Relaxed point defects in Li3AlIn2Te6 (I-42d)

Each is one defect in a periodic cell, named by the atoms that it adds and removes. Nearby atoms may have rearranged, and its site needn't be the most stable one. Unless it was free, the lattice is the bulk crystal's, which may come from another functional.

One Te vacancy (Al8In16Li24Te47, charge +2), relaxed in r2SCAN+rVV10:
95
Lattice="-12.8203 0 0 -6.4101 -12.8203 0 3.2051 3.2051 18.4878" pbc="T T T"
Li -6.415 0.002 0.02
Te -8.133 -11.214 1.348
Te -14.528 -11.156 1.444
Te -11.095 -8.038 1.425
Te -4.624 -7.964 1.398
Te -14.509 -4.786 1.417
Te -11.141 -1.638 1.443
Te -8.102 -4.803 1.452
Te -4.695 -1.606 1.455
In -6.801 -9.133 2.514
Li -9.39 -0.193 2.889
In -12.802 -9.589 2.992
In -12.785 -3.274 2.996
In -6.408 -3.198 2.987
Li -9.621 -6.418 3.081
Li -3.179 -6.329 3.082
Li -3.249 0.07 3.06
Te -11.218 -11.214 4.621
Te -14.438 -7.969 4.571
Te -11.182 -4.829 4.636
Te -4.771 -4.78 4.607
Te -1.63 -1.587 4.553
Te -8.035 -8.044 4.686
Te -8.028 -1.639 4.664
Li -9.657 -9.686 6.192
In -12.813 -6.419 6.249
In -6.371 -6.346 6.237
Li -9.585 -3.279 6.157
Li -3.211 -3.206 6.174
In -6.391 -0.019 6.241
Li -15.798 -9.415 6.35
In -0.385 -0.495 6.715
Te -14.53 -11.278 7.789
Te -11.11 -8.01 7.789
Te -4.736 -7.983 7.799
Te -14.504 -4.819 7.792
Te -8.099 -4.834 7.812
Te -11.038 -1.663 7.848
Te -4.689 -1.575 7.809
Te -8.118 -11.235 7.885
Li -12.831 -9.619 9.223
Li -6.39 -3.207 9.237
Li -6.363 -9.609 9.294
Al -9.604 -6.433 9.261
Al -3.199 -6.399 9.259
Li -12.804 -3.277 9.323
Al -9.605 0.024 9.331
Al -3.278 0.015 9.349
Te -8.027 -7.955 10.687
Te -14.439 -7.932 10.671
Te -11.169 -4.932 10.725
Te -4.788 -4.895 10.688
Te -8.019 -1.536 10.69
Te -1.634 -1.519 10.686
Te -4.851 1.54 10.741
Te 1.619 1.516 10.732
In -16.01 -9.593 12.292
In -9.622 -9.606 12.292
Li -12.831 -6.428 12.295
Li -6.414 -6.415 12.283
In -9.601 -3.215 12.288
In -3.205 -3.223 12.279
Li -6.433 -0.02 12.332
Li -0.006 -0.025 12.308
Te -1.611 1.549 13.85
Te -11.231 -7.972 13.87
Te -4.817 -7.961 13.862
Te -7.99 -4.849 13.868
Te -1.593 -4.85 13.863
Te -11.2 -1.562 13.862
Te -4.788 -1.562 13.862
Te -8.027 1.56 13.88
In -12.804 -9.639 15.45
In -6.418 -9.626 15.424
Li -9.636 -6.382 15.403
Li -3.213 -6.394 15.417
In -12.813 -3.196 15.439
In -6.401 -3.189 15.445
Li -3.212 0.014 15.435
Li -9.623 0.005 15.451
Te -8.055 -7.955 16.978
Te -14.412 -7.933 17.002
Te -11.227 -4.87 17.038
Te -4.834 -4.894 17.041
Te -7.989 -1.518 17.035
Te -1.561 -1.486 17.011
Te 1.583 1.547 17.039
Te -4.819 1.52 17.062
Al -12.811 -6.435 18.392
Al -6.486 -6.426 18.371
Li -3.19 -3.141 18.42
Li -9.568 3.19 18.44
Li -9.59 -3.202 18.485
Al -6.403 -0.017 18.468
Al 0.009 0.022 18.464

One Te vacancy (Al8In16Li24Te47, charge -2), relaxed in r2SCAN+rVV10:
95
Lattice="-12.8203 0 0 -6.4101 -12.8203 0 3.2051 3.2051 18.4878" pbc="T T T"
Li -6.488 -12.753 0.041
Al -16.01 -9.475 0.005
Li -6.433 -6.386 0.009
Al -3.228 -3.184 0.048
Li -12.86 -12.79 0.061
Al -9.63 -9.661 0.069
Li -12.849 -6.365 0.052
Al -9.64 -3.169 0.059
Te -4.725 -7.961 1.387
Te -14.593 -11.16 1.473
Te -8.11 -11.145 1.508
Te -11.17 -8.032 1.462
Te -8.145 -4.784 1.486
Te -14.522 -4.729 1.511
Te -11.157 -1.574 1.477
Te -4.732 -1.589 1.495
In -12.847 -9.626 3.042
In -6.47 -3.165 3.049
In -5.696 -10.222 3.109
Li -3.27 -6.389 3.067
In -12.866 -3.114 3.119
Li -3.07 -0.045 3.121
Li -9.491 -6.616 3.156
Li -9.916 0.286 3.169
Te -7.708 -8.289 4.458
Te -11.182 -11.216 4.619
Te -11.21 -4.899 4.564
Te -8.161 -1.506 4.579
Te -14.562 -8.104 4.658
Te -4.807 -4.714 4.677
Te -1.302 -1.331 4.789
Li -16.318 -9.89 6.069
Li -9.472 -9.579 6.125
In -6.453 -6.503 6.121
Li -3.076 -3.013 6.084
In 0.713 0.615 6.123
In -12.867 -6.455 6.186
Li -9.688 -3.216 6.182
In -6.435 0.006 6.191
Te -8.103 -11.302 7.739
Te -11.135 -8.031 7.742
Te -8.115 -4.884 7.73
Te -14.543 -4.839 7.748
Te -14.587 -11.271 7.759
Te -4.737 -8.037 7.761
Te -4.762 -1.598 7.768
Te -11.146 -1.64 7.86
Li -6.481 -9.68 9.195
Li -12.859 -9.644 9.185
Al -9.639 -6.432 9.191
Al -3.218 -6.447 9.184
Li -6.441 -3.253 9.195
Li -12.845 -3.234 9.241
Al -9.6 -0.125 9.234
Al -3.22 0.027 9.165
Te -14.453 -7.933 10.673
Te -8.053 -7.929 10.667
Te -11.203 -4.936 10.691
Te -4.798 -4.936 10.661
Te -7.961 -1.533 10.737
Te -1.678 -1.525 10.658
Te -4.838 1.487 10.673
Te 1.644 1.476 10.655
In -16.052 -9.635 12.24
In -9.652 -9.631 12.213
In -9.612 -3.219 12.234
In -3.232 -3.216 12.238
Li -0.026 -0.007 12.243
Li -12.851 -6.417 12.309
Li -6.424 -6.428 12.29
Li -6.403 0.015 12.363
Te -11.233 -1.574 13.825
Te -1.617 1.574 13.833
Te -11.24 -8.004 13.85
Te -4.823 -7.998 13.871
Te -8.006 -4.83 13.862
Te -1.631 -4.833 13.88
Te -4.809 -1.593 13.893
Te -8.037 1.586 13.897
Li -9.611 -6.431 15.383
Li -9.657 -0.003 15.436
Li -3.214 0.025 15.43
In -12.848 -9.59 15.51
In -6.451 -9.616 15.484
Li -3.236 -6.407 15.466
In -12.825 -3.187 15.472
In -6.431 -3.204 15.513
Te -8.038 -7.92 17.045
Te -11.171 -4.861 16.984
Te -1.586 -1.481 17.04
Te -14.387 -7.874 17.079
Te -4.873 -4.901 17.08
Te -8.011 -1.481 17.069
Te -4.839 1.52 17.067
Te 1.556 1.52 17.053

One Te vacancy (Al8In16Li24Te47, charge +1, atomic moments summing to 0.5 μB), relaxed in r2SCAN+rVV10:
95
Lattice="-12.8203 0 0 -6.4101 -12.8203 0 3.2051 3.2051 18.4878" pbc="T T T"
Li -12.783 -6.438 0.022
Li -6.385 -0.028 0.014
Te -14.476 -11.169 1.414
Te -8.138 -11.247 1.385
Te -11.066 -8.077 1.426
Te -8.079 -4.854 1.447
Te -14.498 -4.789 1.425
Te -11.126 -1.645 1.426
Te -4.543 -8.018 1.477
Te -4.683 -1.62 1.471
In -7.244 -8.632 2.06
Li -9.409 -0.142 2.873
In -12.801 -9.59 2.992
In -12.77 -3.273 2.992
In -6.411 -3.223 2.978
Li -3.204 -6.313 3.081
Li -3.254 0.094 3.061
Li -9.549 -6.519 3.175
Te -1.639 -1.6 4.544
Te -11.222 -11.202 4.645
Te -14.436 -7.958 4.567
Te -11.161 -4.839 4.623
Te -4.803 -4.784 4.641
Te -8.05 -1.638 4.632
Te -7.982 -8.154 4.78
Li -9.696 -9.642 6.231
In -12.809 -6.414 6.236
In -6.453 -6.374 6.223
Li -9.583 -3.28 6.162
Li -3.218 -3.214 6.172
In -6.41 -0.025 6.216
Li -15.856 -9.405 6.308
In -0.4 -0.495 6.703
Te -14.555 -11.266 7.758
Te -11.149 -7.99 7.837
Te -4.73 -7.942 7.803
Te -14.49 -4.803 7.795
Te -8.099 -4.803 7.85
Te -4.702 -1.574 7.8
Te -8.133 -11.235 7.893
Te -11.045 -1.658 7.851
Li -12.858 -9.631 9.231
Li -6.347 -9.596 9.266
Al -9.614 -6.41 9.265
Al -3.186 -6.387 9.258
Li -12.798 -3.272 9.333
Li -6.379 -3.196 9.259
Al -9.607 0.036 9.32
Al -3.285 0.007 9.344
Te -8.036 -7.957 10.669
Te -14.433 -7.924 10.685
Te -4.773 -4.888 10.701
Te -8.014 -1.51 10.693
Te -1.646 -1.527 10.693
Te -4.862 1.527 10.743
Te 1.624 1.532 10.731
Te -11.179 -4.928 10.753
In -16.006 -9.584 12.303
In -9.622 -9.615 12.276
Li -12.843 -6.425 12.323
Li -6.398 -6.439 12.26
In -9.592 -3.204 12.282
In -3.201 -3.223 12.305
Li 0.005 -0.032 12.285
Li -6.433 -0.021 12.364
Te -7.962 -4.845 13.831
Te -1.596 1.541 13.821
Te -11.238 -7.996 13.859
Te -4.811 -7.961 13.874
Te -1.585 -4.835 13.895
Te -11.195 -1.556 13.853
Te -4.788 -1.571 13.892
Te -8.022 1.573 13.896
Li -9.622 -6.382 15.331
In -6.417 -9.641 15.428
Li -3.195 -6.408 15.443
Li -3.194 0.029 15.423
In -12.804 -9.632 15.491
In -12.78 -3.191 15.467
In -6.39 -3.223 15.471
Li -9.61 -0.011 15.451
Te -8.101 -7.976 16.919
Te -14.375 -7.909 17.037
Te -11.166 -4.884 16.992
Te -7.988 -1.541 17.042
Te -1.549 -1.47 17.001
Te 1.601 1.537 17.027
Te -4.854 -4.945 17.06
Te -4.813 1.492 17.07
Al -6.491 -6.556 18.393
Al -12.777 -6.375 18.43
Li -3.064 -3.216 18.449
Li -16 -9.589 18.46
Al -6.389 -0.053 18.485
Al 0.027 0.022 18.469

One Li vacancy (Al8In16Li23Te48, charge -1), relaxed in r2SCAN+rVV10:
95
Lattice="-12.8203 0 0 -6.4101 -12.8203 0 3.2051 3.2051 18.4878" pbc="T T T"
Te -14.515 -11.188 1.439
Te -8.102 -11.206 1.44
Te -11.124 -8.047 1.438
Te -4.717 -8.036 1.44
Te -14.51 -4.788 1.441
Te -8.105 -4.789 1.431
Te -11.117 -1.626 1.431
Te -4.713 -1.632 1.443
In -12.822 -9.614 3.025
In -6.409 -9.622 3.019
Li -9.617 -6.411 3.05
In -12.818 -3.202 3.012
In -6.413 -3.208 3.018
Li -3.206 -6.407 3.054
Li -9.615 0.002 3.055
Li -3.209 -0.002 3.06
Te -17.6 -11.221 4.629
Te -11.193 -11.219 4.633
Te -14.45 -8 4.63
Te -8.044 -8.014 4.621
Te -11.182 -4.802 4.622
Te -4.784 -4.817 4.632
Te -8.038 -1.597 4.627
Te -1.626 -1.598 4.622
Li -16.026 -9.612 6.197
Li -9.612 -9.619 6.203
In -12.818 -6.391 6.248
In -6.412 -6.425 6.248
Li -9.616 -3.196 6.202
Li -3.199 -3.207 6.192
In -6.409 -0.001 6.26
In 0 0 6.258
Te -14.522 -11.233 7.815
Te -8.107 -11.238 7.817
Te -11.128 -7.985 7.807
Te -4.726 -8.01 7.826
Te -14.508 -4.81 7.829
Te -8.104 -4.833 7.805
Te -11.124 -1.581 7.819
Te -4.703 -1.589 7.813
Li -6.373 -9.689 9.328
Li -12.824 -9.61 9.255
Al -9.613 -6.411 9.277
Al -3.206 -6.412 9.262
Li -6.404 -3.212 9.253
Li -12.858 -3.132 9.329
Al -9.633 0.024 9.297
Al -3.183 -0.025 9.296
Te -14.463 -7.942 10.705
Te -8.036 -7.939 10.704
Te -11.191 -4.885 10.702
Te -4.769 -4.881 10.704
Te -8.027 -1.529 10.687
Te -4.792 1.523 10.689
Te -1.565 -1.379 10.81
Te 1.566 1.378 10.809
In -16.085 -9.659 12.233
In -3.146 -3.164 12.228
In -9.565 -9.685 12.305
Li -12.82 -6.416 12.305
Li -6.409 -6.409 12.308
In -9.659 -3.14 12.303
Li -6.41 -0.004 12.301
Te -11.373 -1.479 13.71
Te -1.441 1.48 13.71
Te -11.19 -8.011 13.856
Te -4.806 -7.99 13.874
Te -8.037 -4.813 13.858
Te -1.606 -4.837 13.87
Te -4.784 -1.569 13.864
Te -8.031 1.567 13.866
In -6.459 -9.663 15.403
In -12.824 -9.624 15.44
Li -9.614 -6.412 15.431
Li -3.206 -6.412 15.422
In -12.773 -3.161 15.395
In -6.405 -3.196 15.439
Li -9.694 -0.054 15.356
Li -3.123 0.055 15.356
Te -14.395 -7.929 17.035
Te -7.995 -7.948 17.026
Te -11.236 -4.875 17.019
Te -4.834 -4.894 17.034
Te -8.005 -1.509 17.014
Te -1.574 -1.519 17.022
Te -4.813 1.51 17.012
Te 1.579 1.518 17.022
Al -12.813 -6.397 18.46
Al -6.413 -6.428 18.463
Li -9.608 -3.205 18.479
Li -3.196 -3.201 18.469
Al -6.406 -0.002 18.451
Al 0.005 -0.003 18.46
Li -9.618 3.197 18.471
Li -3.208 3.2 18.486

One Al vacancy (Al7In16Li24Te48, charge -3), loosely relaxed in r2SCAN+rVV10:
95
Lattice="-12.8203 0 0 -6.4101 -12.8203 0 3.2051 3.2051 18.4878" pbc="T T T"
Al -9.617 -3.207 0.025
Li -12.909 -6.383 0.076
Li -6.323 -0.019 0.078
Te -14.558 -4.682 1.3
Te -4.676 -1.72 1.302
Te -14.523 -11.202 1.445
Te -8.111 -11.222 1.433
Te -11.123 -8.031 1.442
Te -4.709 -8.006 1.437
Te -8.12 -4.775 1.484
Te -11.109 -1.634 1.485
In -6.41 -9.616 2.947
In -12.855 -3.384 2.888
In -6.383 -3.017 2.887
In -12.822 -9.615 2.992
Li -3.08 -6.293 2.955
Li -3.338 -0.102 2.953
Li -9.62 -6.399 3.07
Li -9.617 -0.009 3.076
Te -4.801 -4.753 4.536
Te -1.611 -1.64 4.531
Te -17.609 -11.197 4.616
Te -11.186 -11.212 4.615
Te -14.455 -8.005 4.607
Te -8.03 -8.027 4.608
Te -11.138 -4.78 4.667
Te -8.09 -1.623 4.671
In -6.373 -6.363 6.129
Li -3.204 -3.195 6.117
In -0.039 -0.041 6.137
Li -16.024 -9.608 6.184
Li -9.607 -9.616 6.187
In -12.793 -6.404 6.177
In -6.432 0.001 6.184
Li -9.618 -3.2 6.267
Te -8.088 -11.256 7.785
Te -14.509 -11.232 7.81
Te -11.13 -7.994 7.803
Te -4.737 -7.976 7.772
Te -8.076 -4.857 7.804
Te -14.505 -4.827 7.765
Te -11.163 -1.554 7.813
Te -4.719 -1.571 7.777
Li -6.408 -9.616 9.241
Al -3.206 -6.402 9.211
Li -6.419 -3.179 9.231
Al -3.199 -0.007 9.242
Li -12.802 -9.63 9.255
Al -9.603 -6.421 9.255
Li -12.833 -3.211 9.255
Al -9.632 0.016 9.259
Te -14.449 -7.929 10.656
Te -8.044 -7.949 10.711
Te -11.177 -4.888 10.694
Te -4.781 -4.873 10.655
Te -8.062 -1.518 10.702
Te -1.631 -1.519 10.71
Te -4.765 1.508 10.708
Te 1.622 1.53 10.72
In -16.027 -9.578 12.308
Li -12.804 -6.436 12.271
Li -6.421 -6.378 12.265
In -9.665 -3.164 12.346
In -3.207 -3.227 12.306
Li -6.414 -0.005 12.305
In -9.569 -9.668 12.355
Li -0.005 0 12.363
Te -4.834 -7.931 13.83
Te -1.579 -4.881 13.824
Te -11.233 -8.007 13.871
Te -8.002 -4.82 13.868
Te -11.262 -1.586 13.944
Te -4.806 -1.57 13.879
Te -8.018 1.573 13.873
Te -1.559 1.583 13.959
Li -9.616 -6.413 15.433
Li -3.205 -6.405 15.415
In -12.816 -9.643 15.522
In -6.422 -3.179 15.516
Li -3.106 -0.125 15.537
Li -9.718 0.128 15.528
In -6.218 -9.664 15.593
In -13.009 -3.156 15.587
Te -7.97 -7.915 16.997
Te -11.257 -4.904 16.995
Te -8.02 -1.495 17.048
Te -14.407 -7.928 17.06
Te -4.827 -4.888 17.057
Te -4.804 1.498 17.056
Te -1.483 -1.456 17.188
Te 1.483 1.459 17.186
Li -3.182 -3.103 18.414
Li -9.638 3.105 18.415
Al -12.807 -6.386 18.476
Al -6.422 -6.431 18.475

One Al vacancy (Al7In16Li24Te48, charge -2, atomic moments summing to 0.6 μB), relaxed in r2SCAN+rVV10:
95
Lattice="-12.8203 0 0 -6.4101 -12.8203 0 3.2051 3.2051 18.4878" pbc="T T T"
Al -9.619 -3.207 0.017
Li -12.915 -6.349 0.071
Li -6.324 -0.056 0.06
Te -14.567 -4.601 1.328
Te -4.679 -1.815 1.318
Te -14.508 -11.207 1.42
Te -8.114 -11.223 1.43
Te -11.133 -8.022 1.421
Te -4.705 -8.013 1.434
Te -8.115 -4.777 1.472
Te -11.121 -1.638 1.474
Li -3.298 -0.141 2.944
In -12.819 -9.616 2.985
In -6.41 -9.618 2.968
Li -3.111 -6.275 2.951
In -12.822 -3.355 2.952
In -6.419 -3.059 2.953
Li -9.616 -6.415 3.055
Li -9.618 0.006 3.052
Te -17.599 -11.199 4.613
Te -11.178 -11.241 4.576
Te -14.454 -7.988 4.575
Te -8.036 -8.029 4.607
Te -4.805 -4.767 4.559
Te -1.602 -1.637 4.56
Te -11.128 -4.799 4.664
Te -8.099 -1.6 4.664
Li -3.204 -3.199 6.132
Li -16.012 -9.594 6.166
Li -9.618 -9.632 6.167
In -12.8 -6.413 6.188
In -6.381 -6.384 6.155
In -6.423 0.009 6.194
In -0.028 -0.022 6.161
Li -9.616 -3.197 6.258
Te -14.507 -11.219 7.801
Te -8.098 -11.248 7.787
Te -11.133 -8.007 7.795
Te -4.723 -7.982 7.779
Te -8.08 -4.854 7.803
Te -14.504 -4.83 7.771
Te -11.156 -1.554 7.812
Te -4.723 -1.576 7.779
Li -6.409 -9.612 9.234
Al -9.61 -6.424 9.245
Al -3.202 -6.403 9.227
Li -12.827 -3.213 9.25
Li -6.414 -3.19 9.241
Al -3.205 -0.006 9.243
Li -12.812 -9.618 9.268
Al -9.624 0.02 9.251
Te -14.445 -7.912 10.693
Te -8.039 -7.939 10.703
Te -11.184 -4.897 10.694
Te -4.784 -4.889 10.683
Te -8.05 -1.513 10.693
Te -1.629 -1.522 10.702
Te -4.777 1.509 10.705
Te 1.624 1.535 10.707
In -16.031 -9.585 12.303
In -9.598 -9.638 12.319
Li -12.815 -6.401 12.312
Li -6.413 -6.406 12.301
In -9.636 -3.188 12.311
In -3.206 -3.218 12.301
Li -6.418 -0.002 12.309
Li -0.002 0.003 12.333
Te -11.228 -7.986 13.883
Te -4.833 -7.975 13.888
Te -8.005 -4.833 13.879
Te -1.583 -4.825 13.891
Te -11.22 -1.564 13.898
Te -4.816 -1.567 13.88
Te -8.014 1.575 13.874
Te -1.593 1.571 13.907
Li -3.203 -6.407 15.437
In -12.817 -9.631 15.504
Li -9.615 -6.409 15.463
In -6.422 -3.189 15.508
Li -3.16 -0.064 15.487
Li -9.667 0.081 15.489
In -6.29 -9.723 15.566
In -12.932 -3.081 15.563
Te -7.956 -7.944 17.02
Te -11.274 -4.87 17.015
Te -14.42 -7.949 17.066
Te -4.809 -4.87 17.067
Te -8.016 -1.504 17.052
Te -1.482 -1.34 17.146
Te 1.464 1.344 17.145
Te -4.816 1.508 17.053
Li -3.149 -3.086 18.446
Li -9.671 3.08 18.436
Al -12.817 -6.399 18.47
Al -6.411 -6.418 18.474

One In vacancy (Al8In15Li24Te48, charge -3), loosely relaxed in r2SCAN+rVV10:
95
Lattice="-12.8203 0 0 -6.4101 -12.8203 0 3.2051 3.2051 18.4878" pbc="T T T"
Al -16.018 -9.59 0.036
Li -12.816 -6.413 0.014
Li -6.408 -6.41 0.007
Al -3.211 -3.225 0.03
Li -6.411 -0.003 0.021
Al -9.582 -9.652 0.068
Al -9.645 -3.181 0.062
Li 0 0.001 0.083
Te -4.734 -8.03 1.442
Te -14.498 -4.792 1.436
Te -14.521 -11.203 1.462
Te -8.077 -11.176 1.525
Te -11.143 -8.059 1.455
Te -8.084 -4.773 1.452
Te -11.152 -1.649 1.513
Te -4.711 -1.623 1.464
Li -3.204 -6.41 3.044
In -12.812 -9.653 3.077
Li -9.615 -6.412 3.062
In -6.418 -3.177 3.075
In -6.226 -9.725 3.188
In -13.006 -3.1 3.178
Li -3.084 -0.137 3.174
Li -9.744 0.135 3.173
Te -11.149 -11.238 4.635
Te -14.463 -8.033 4.637
Te -8.021 -8.012 4.582
Te -11.202 -4.804 4.579
Te -4.759 -4.787 4.642
Te -8.077 -1.583 4.624
Te -17.783 -11.382 4.85
Te -1.449 -1.438 4.845
Li -16.08 -9.755 6.099
Li -3.145 -3.063 6.105
In -12.806 -6.39 6.194
In -6.419 -6.429 6.199
In -6.411 -0.002 6.232
Li -9.492 -9.676 6.271
Li -9.731 -3.141 6.27
Te -8.044 -11.47 7.618
Te -11.19 -1.353 7.612
Te -14.464 -11.22 7.827
Te -11.124 -7.998 7.772
Te -4.722 -8.015 7.772
Te -14.506 -4.813 7.774
Te -8.105 -4.823 7.776
Te -4.769 -1.6 7.829
Li -6.542 -9.772 9.069
Li -12.693 -3.047 9.066
Al -9.63 -0.103 9.119
Al -3.194 0.103 9.126
Al -9.617 -6.409 9.206
Al -3.202 -6.415 9.18
Li -12.793 -9.61 9.255
Li -6.435 -3.212 9.259
Te -8.026 -7.942 10.642
Te -11.21 -4.875 10.642
Te -1.638 -1.495 10.618
Te 1.638 1.493 10.615
Te -14.448 -7.91 10.683
Te -4.779 -4.92 10.679
Te -8.005 -1.489 10.713
Te -4.82 1.486 10.722
In -16.06 -9.649 12.192
In -9.625 -9.625 12.207
In -9.606 -3.196 12.202
In -3.169 -3.181 12.186
Li 0.001 0.001 12.222
Li -12.809 -6.397 12.281
Li -6.416 -6.431 12.281
Li -6.416 -0.003 12.354
Te -11.218 -1.572 13.838
Te -1.595 1.576 13.842
Te -11.208 -7.984 13.859
Te -4.797 -7.991 13.857
Te -8.021 -4.84 13.852
Te -1.612 -4.836 13.853
Te -4.789 -1.604 13.867
Te -8.038 1.592 13.877
Li -9.6 -6.423 15.435
Li -3.204 -6.413 15.439
Li -9.628 -0.006 15.442
Li -3.215 0.021 15.416
In -12.834 -9.601 15.477
In -6.404 -9.622 15.468
In -12.822 -3.2 15.451
In -6.407 -3.217 15.474
Te -11.232 -4.895 17.026
Te -7.984 -1.514 17.049
Te -1.592 -1.505 17.022
Te -14.402 -7.915 17.069
Te -7.975 -7.929 17.056
Te -4.835 -4.91 17.058
Te -4.846 1.514 17.051
Te 1.58 1.513 17.062

One In vacancy (Al8In15Li24Te48, charge -2, atomic moments summing to 0.5 μB), relaxed in r2SCAN+rVV10:
95
Lattice="-12.8203 0 0 -6.4101 -12.8203 0 3.2051 3.2051 18.4878" pbc="T T T"
Al -16.019 -9.609 0.05
Al -9.632 -9.625 0.024
Al -9.598 -3.206 0.01
Al -3.208 -3.204 0.044
Li -12.818 -0.001 0.01
Li -6.415 -0.003 0.027
Li -6.396 -6.458 0.067
Li -12.828 -6.362 0.078
Te -8.126 -11.21 1.437
Te -11.099 -1.619 1.427
Te -14.531 -11.221 1.487
Te -4.734 -8.102 1.53
Te -11.15 -8.046 1.474
Te -8.079 -4.783 1.465
Te -14.494 -4.714 1.525
Te -4.703 -1.6 1.484
In -6.35 -9.801 3.129
In -12.824 -9.646 3.073
Li -9.616 -6.408 3.086
Li -3.204 -6.406 3.077
In -6.407 -3.18 3.066
In -12.879 -3.019 3.125
Li -9.705 0.036 3.135
Li -3.121 -0.038 3.136
Te -11.157 -11.213 4.648
Te -7.996 -8.026 4.597
Te -11.231 -4.79 4.599
Te -8.07 -1.609 4.64
Te -14.509 -8.076 4.66
Te -4.716 -4.735 4.664
Te -17.971 -11.635 4.782
Te -1.257 -1.187 4.775
Li -16.182 -9.842 6.131
Li -3.04 -2.974 6.139
In -12.84 -6.41 6.195
In -6.384 -6.408 6.196
In -6.408 -0.002 6.232
Li -9.511 -9.656 6.281
Li -9.712 -3.161 6.281
Te -8.076 -11.46 7.633
Te -11.16 -1.364 7.624
Te -14.479 -11.225 7.805
Te -11.137 -7.991 7.765
Te -4.724 -8.021 7.771
Te -14.505 -4.806 7.773
Te -8.094 -4.834 7.766
Te -4.754 -1.601 7.811
Li -6.531 -9.783 9.073
Li -12.701 -3.038 9.069
Al -9.618 -0.097 9.149
Li -12.801 -9.605 9.246
Al -9.616 -6.412 9.201
Al -3.204 -6.414 9.191
Al -3.207 0.093 9.156
Li -6.432 -3.221 9.251
Te -8.033 -7.96 10.625
Te -11.202 -4.865 10.622
Te -1.641 -1.5 10.622
Te 1.641 1.495 10.622
Te -14.446 -7.904 10.68
Te -4.783 -4.923 10.681
Te -7.995 -1.495 10.715
Te -4.831 1.492 10.719
In -16.062 -9.635 12.201
In -9.626 -9.625 12.213
In -9.61 -3.2 12.209
In -3.164 -3.194 12.2
Li 0.003 -0.006 12.23
Li -12.8 -6.375 12.265
Li -6.435 -6.447 12.266
Li -6.412 -0.004 12.356
Te -11.204 -7.968 13.844
Te -8.028 -4.848 13.847
Te -11.221 -1.581 13.846
Te -1.6 1.567 13.837
Te -4.808 -7.985 13.855
Te -1.603 -4.839 13.865
Te -4.778 -1.602 13.866
Te -8.038 1.595 13.872
Li -9.633 -6.389 15.447
Li -3.212 -6.409 15.436
Li -9.621 -0.011 15.432
Li -3.178 -0.015 15.433
In -12.816 -9.597 15.456
In -6.42 -9.619 15.454
In -12.817 -3.204 15.47
In -6.41 -3.22 15.454
Te -8.009 -7.927 17.037
Te -7.983 -1.523 17.047
Te -4.815 1.514 17.024
Te 1.567 1.504 17.042
Te -14.387 -7.906 17.051
Te -11.233 -4.869 17.092
Te -4.84 -4.902 17.06
Te -1.581 -1.536 17.085

One interstitial Te atom (Al8In16Li24Te49, charge -2), loosely relaxed in r2SCAN+rVV10:
97
Lattice="-12.8203 0 0 -6.4101 -12.8203 0 3.2051 3.2051 18.4878" pbc="T T T"
Al -9.645 -3.249 0.016
Al -16.086 -9.609 0.052
Li -6.461 -6.405 0.065
Li -13.07 -6.264 0.307
Te -2.164 -4.434 1.147
Te -5.017 -1.48 1.315
Te -8.075 -11.278 1.404
Te -14.542 -11.206 1.424
Te -11.089 -8.191 1.379
Te -4.705 -7.991 1.518
Te -8.218 -4.838 1.526
Te -11.111 -1.657 1.472
Li -3.144 -0.241 2.916
In -6.471 -9.598 2.992
In -6.459 -3.197 2.99
In -12.808 -9.686 3.07
Li -15.682 -6.467 3.08
Li -9.597 -0.008 3.052
Li -10.021 -6.197 3.265
Te -12.95 -5.841 3.264
In -12.144 -3.239 3.547
Te -10.98 -11.285 4.526
Te -8.094 -7.93 4.549
Te -4.724 -4.824 4.494
Te -17.714 -11.3 4.57
Te -1.524 -1.769 4.558
Te -7.966 -1.515 4.681
Te -14.462 -8.534 4.97
Te -10.408 -4.37 5.419
In -12.56 -6.323 5.999
Li -9.548 -9.606 6.143
In -6.359 -6.389 6.118
Li -3.174 -3.268 6.139
In -0.099 -0.057 6.193
In -6.269 0.099 6.163
Li -16.215 -9.953 6.323
Li -9.009 -2.729 6.884
Te -11.043 -7.98 7.749
Te -4.715 -8.023 7.735
Te -14.426 -4.904 7.664
Te -8.103 -11.236 7.815
Te -4.672 -1.588 7.761
Te -14.458 -11.312 7.855
Te -11.188 -1.463 7.922
Te -7.78 -4.899 8.042
Li -12.777 -9.583 9.139
Al -3.126 -6.45 9.114
Li -6.422 -9.574 9.229
Al -9.557 -6.415 9.218
Li -12.862 -3.245 9.188
Al -3.204 -0.01 9.242
Al -9.635 0.055 9.327
Li -6.258 -3.09 9.399
Te -14.388 -7.934 10.63
Te -11.186 -4.903 10.638
Te -4.671 -4.93 10.627
Te -8.049 -7.941 10.728
Te -8.098 -1.528 10.74
Te -1.626 -1.53 10.7
Te -4.84 1.497 10.653
Te 1.613 1.604 10.726
In -9.686 -9.62 12.23
Li -6.426 -6.316 12.213
In -16.019 -9.522 12.253
Li -12.807 -6.403 12.252
In -3.18 -3.255 12.276
In -9.675 -3.236 12.307
Li -6.502 0.047 12.286
Li 0.012 -0.004 12.272
Te -4.966 -1.672 13.745
Te -4.804 -7.841 13.784
Te -1.628 1.589 13.769
Te -11.278 -7.997 13.869
Te -8.068 -4.883 13.883
Te -1.568 -4.873 13.871
Te -11.265 -1.584 13.9
Te -8.108 1.59 13.885
Li -3.406 0.048 15.147
In -6.429 -9.524 15.299
In -12.901 -9.612 15.484
Li -9.739 -6.358 15.465
Li -3.189 -6.403 15.459
In -12.913 -3.166 15.547
In -6.488 -3.237 15.526
Li -9.691 -0.008 15.505
Te -1.959 -1.506 16.787
Te -8.035 -7.924 16.92
Te 1.362 1.546 16.908
Te -4.841 -4.918 17.049
Te -4.901 1.448 16.955
Te -14.469 -7.969 17.108
Te -11.31 -4.836 17.123
Te -8.083 -1.568 17.116
Al -0.451 0.118 18.207
Li -9.8 -9.525 18.301
Al -6.41 -6.535 18.434
Li -9.705 3.017 18.473
